Relaxed structures: R-3m TlBiTe2(01-12) on F-43m GaAs(110)

3 cells of TlBiTe2(01-12) on 5 of GaAs(110), with [20-2-1] along [1-11]; the film is strained by +4.4% and −3.4% in the plane and −0.2% along its normal. The learned potential PET-MAD placed the film on the substrate, for up to three pairs of terminations. DFT then relaxed up to 6 Å on each side of the interface, with the rest of the substrate held and the rest of the film rigid, and the same atoms of each slab alone.

The interface (60 As, 18 Bi, 60 Ga, 36 Te and 18 Tl atoms), relaxed in r2SCAN+rVV10:
192
Lattice="-7.9899 5.6497 0 -3.9949 -11.2994 0 0 0 60.48" pbc="T T F"
As -4.003 -10.071 7.182
As -7.998 -4.421 7.182
As -4.003 -4.421 7.182
As -7.998 1.229 7.182
As -4.003 1.229 7.182
Ga -6 -8.879 7.851
Ga -9.995 -3.229 7.851
Ga -6 -3.229 7.851
Ga -2.005 -3.229 7.851
Ga -6 2.421 7.851
Ga -3.996 -11.285 9.335
Ga -7.991 -5.635 9.335
Ga -3.996 -5.635 9.335
Ga -7.991 0.015 9.335
Ga -3.996 0.015 9.335
As -9.99 -7.053 9.435
As -5.995 -7.053 9.435
As -9.99 -1.403 9.435
As -5.995 -1.403 9.435
As -2 -1.403 9.435
As -3.996 -9.912 11.401
Ga -5.992 -8.489 11.433
As -7.991 -4.263 11.401
As -3.996 -4.263 11.401
Ga -9.988 -2.839 11.433
Ga -5.992 -2.839 11.433
Ga -1.998 -2.839 11.433
As -7.991 1.387 11.401
As -3.996 1.387 11.401
Ga -5.993 2.811 11.433
As -5.992 -7.062 13.414
Ga -7.99 -5.65 13.414
Ga -3.995 -5.65 13.414
As -9.987 -1.412 13.414
As -5.992 -1.412 13.414
As -1.998 -1.412 13.414
Ga -7.99 0 13.414
Ga -3.995 0 13.414
Ga 0 0 13.414
As -5.992 4.237 13.414
As -3.995 -9.887 15.412
Ga -5.992 -8.475 15.412
As -7.99 -4.237 15.412
As -3.995 -4.237 15.412
Ga -9.987 -2.825 15.412
Ga -5.992 -2.825 15.412
Ga -1.998 -2.825 15.412
As -7.99 1.412 15.412
As -3.995 1.412 15.412
Ga -5.992 2.825 15.412
As -5.992 -7.062 17.409
Ga -7.99 -5.65 17.409
Ga -3.995 -5.65 17.409
As -9.987 -1.412 17.409
As -5.992 -1.412 17.409
As -1.998 -1.412 17.409
Ga -7.99 0 17.409
Ga -3.995 0 17.409
Ga 0 0 17.409
As -5.992 4.237 17.409
As -3.995 -9.887 19.407
Ga -5.992 -8.475 19.407
As -7.99 -4.237 19.407
As -3.995 -4.237 19.407
Ga -9.987 -2.825 19.407
Ga -5.992 -2.825 19.407
Ga -1.998 -2.825 19.407
As -7.99 1.412 19.407
As -3.995 1.412 19.407
Ga -5.992 2.825 19.407
As -5.992 -7.062 21.404
Ga -7.99 -5.65 21.404
Ga -3.995 -5.65 21.404
As -9.987 -1.412 21.404
As -5.992 -1.412 21.404
As -1.998 -1.412 21.404
Ga -7.99 0 21.404
Ga -3.995 0 21.404
Ga 0 0 21.404
As -5.992 4.237 21.404
As -3.995 -9.887 23.402
Ga -5.992 -8.475 23.402
As -7.99 -4.237 23.402
As -3.995 -4.237 23.402
Ga -9.987 -2.825 23.402
Ga -5.992 -2.825 23.402
Ga -1.998 -2.825 23.402
As -7.99 1.412 23.402
As -3.995 1.412 23.402
Ga -5.992 2.825 23.402
As -9.973 -7.071 25.412
As -5.991 -7.084 25.424
Ga -7.977 -5.651 25.397
Ga -4.003 -5.664 25.381
As -9.991 -1.431 25.41
As -5.995 -1.426 25.428
As -1.995 -1.421 25.406
Ga -8.001 -0.021 25.364
Ga -3.988 -0.016 25.376
Ga -7.98 5.642 25.397
As -8.022 1.488 27.308
As -3.97 -9.912 27.398
As -7.987 -4.263 27.416
As -4.011 -4.243 27.369
Ga -9.983 -2.843 27.426
As -3.963 1.418 27.372
Ga -5.978 2.812 27.426
Ga -5.932 -8.47 27.464
Ga -6.006 -2.834 27.46
Ga -2.053 -2.764 27.465
Ga -7.984 -0.279 28.891
Ga -3.953 -0.358 29.011
Ga -8.001 -5.922 29.214
Ga -3.979 -5.764 29.272
Ga -7.965 5.496 29.29
As -9.967 -1.487 29.476
As -6.004 4.031 29.515
As -5.96 -7.218 29.57
As -1.956 -1.573 29.606
As -6.035 -1.49 29.588
Te -3.952 -3.925 31.269
Tl -3.116 1.811 31.275
Te -8.037 -4.68 31.601
Te -4.045 -10.253 31.684
Tl -9.963 -2.292 32.313
Bi -9.957 -6.698 32.688
Tl -5.272 -1.12 32.69
Bi -5.615 -5.66 33.073
Bi -1.575 -4.16 33.215
Te -7.36 -7.986 34.252
Te -6.751 1.542 34.618
Te -2.42 -1.79 34.699
Te -6.451 -3.502 34.917
Te -2.917 -6.117 34.977
Te -10.567 -5.152 35.156
Tl -4.756 -8.523 36.315
Tl -4.082 0.936 36.519
Tl -7.93 -0.838 36.601
Bi -7.876 3.668 36.61
Bi -8.022 -5.688 36.661
Bi -3.941 -3.825 36.722
Te -5.336 -5.976 38.462
Te -9.078 -3.489 38.524
Te -5.083 -1.605 38.524
Te -1.088 0.278 38.524
Te -9.331 1.557 38.462
Te -5.336 3.441 38.462
Tl -6.509 -8.4 40.352
Tl -2.514 -6.517 40.352
Bi -10.505 -5.574 40.351
Bi -6.51 -3.69 40.351
Bi -2.515 -1.807 40.351
Tl -6.509 1.016 40.352
Te -3.691 -8.938 42.238
Te -7.939 -5.775 42.176
Te -3.944 -3.892 42.176
Te -7.686 -1.405 42.238
Te -3.691 0.478 42.238
Te -7.939 3.641 42.176
Tl -5.117 -6.316 44.066
Bi -9.113 -3.49 44.065
Bi -5.118 -1.607 44.065
Bi -1.123 0.276 44.065
Tl -9.112 1.217 44.066
Tl -5.117 3.1 44.066
Te -10.542 -5.575 45.89
Te -6.547 -3.692 45.89
Te -2.552 -1.808 45.89
Te -6.294 -8.738 45.952
Te -10.289 -1.205 45.952
Te -6.294 0.679 45.952
Bi -3.726 -8.94 47.779
Tl -7.72 -6.116 47.78
Tl -3.725 -4.233 47.78
Bi -7.721 -1.406 47.779
Bi -3.726 0.477 47.779
Tl -7.72 3.3 47.78
Te -4.906 -6.752 49.587
Te -9.146 -3.676 49.627
Te -5.152 -1.792 49.627
Te -1.157 0.091 49.627
Te -8.901 0.781 49.587
Te -4.906 2.664 49.587
Bi -6.191 -9.103 51.471
Bi -10.186 -1.57 51.471
Bi -6.191 0.313 51.471
Tl -10.499 -5.968 51.645
Tl -6.504 -4.085 51.645
Tl -2.509 -2.202 51.645
Te -3.782 -9.069 53.274
Te -7.777 -1.536 53.274
Te -3.782 0.347 53.274

The strained slab of R-3m TlBiTe2(01-12) alone (18 Bi, 36 Te and 18 Tl atoms), relaxed in r2SCAN+rVV10:
72
Lattice="-7.9899 5.6497 0 -3.9949 -11.2994 0 0 0 35.84" pbc="T T F"
Te -8.374 -4.658 7.02
Te -4.378 -2.776 7.017
Te -0.384 -0.892 7.019
Tl -7.315 -1.559 8.049
Tl -3.323 -9.09 8.051
Tl -3.321 0.325 8.051
Bi -9.73 -7.006 8.475
Bi -5.734 -5.123 8.474
Bi -1.739 -3.241 8.473
Te -6.88 -7.783 10.03
Te -2.885 -5.9 10.03
Te -6.88 1.632 10.031
Te -10.532 -5.269 10.668
Te -6.537 -3.386 10.667
Te -2.542 -1.503 10.667
Tl -4.232 -8.256 11.991
Tl -8.226 -0.723 11.991
Tl -4.23 1.159 11.993
Bi -7.899 -5.735 12.259
Bi -3.904 -3.852 12.259
Bi -7.898 3.681 12.259
Te -5.337 -5.972 14.048
Te -9.332 1.561 14.048
Te -5.337 3.444 14.048
Te -9.08 -3.485 14.111
Te -5.085 -1.602 14.111
Te -1.09 0.281 14.111
Tl -6.511 -8.396 15.938
Tl -2.515 -6.513 15.938
Bi -10.506 -5.57 15.937
Bi -6.511 -3.687 15.937
Bi -2.516 -1.804 15.937
Tl -6.511 1.02 15.938
Te -3.693 -8.934 17.825
Te -7.94 -5.772 17.763
Te -3.946 -3.888 17.763
Te -7.688 -1.401 17.825
Te -3.693 0.482 17.825
Te -7.94 3.644 17.763
Tl -5.119 -6.313 19.652
Bi -9.114 -3.486 19.651
Bi -5.119 -1.603 19.651
Bi -1.124 0.28 19.651
Tl -9.114 1.22 19.652
Tl -5.119 3.104 19.652
Te -6.296 -8.734 21.539
Te -10.544 -5.571 21.477
Te -6.549 -3.688 21.477
Te -2.554 -1.805 21.477
Te -10.291 -1.201 21.539
Te -6.296 0.682 21.539
Bi -3.727 -8.936 23.365
Tl -7.722 -6.112 23.366
Tl -3.727 -4.229 23.366
Bi -7.722 -1.403 23.365
Bi -3.727 0.48 23.365
Tl -7.722 3.304 23.366
Te -4.908 -6.749 25.173
Te -9.148 -3.672 25.213
Te -5.153 -1.789 25.213
Te -1.158 0.094 25.213
Te -8.902 0.784 25.173
Te -4.908 2.668 25.173
Bi -6.193 -9.1 27.057
Bi -10.188 -1.567 27.057
Bi -6.193 0.317 27.057
Tl -10.501 -5.965 27.231
Tl -6.506 -4.082 27.231
Tl -2.511 -2.198 27.231
Te -3.783 -9.066 28.86
Te -7.778 -1.533 28.86
Te -3.783 0.351 28.86
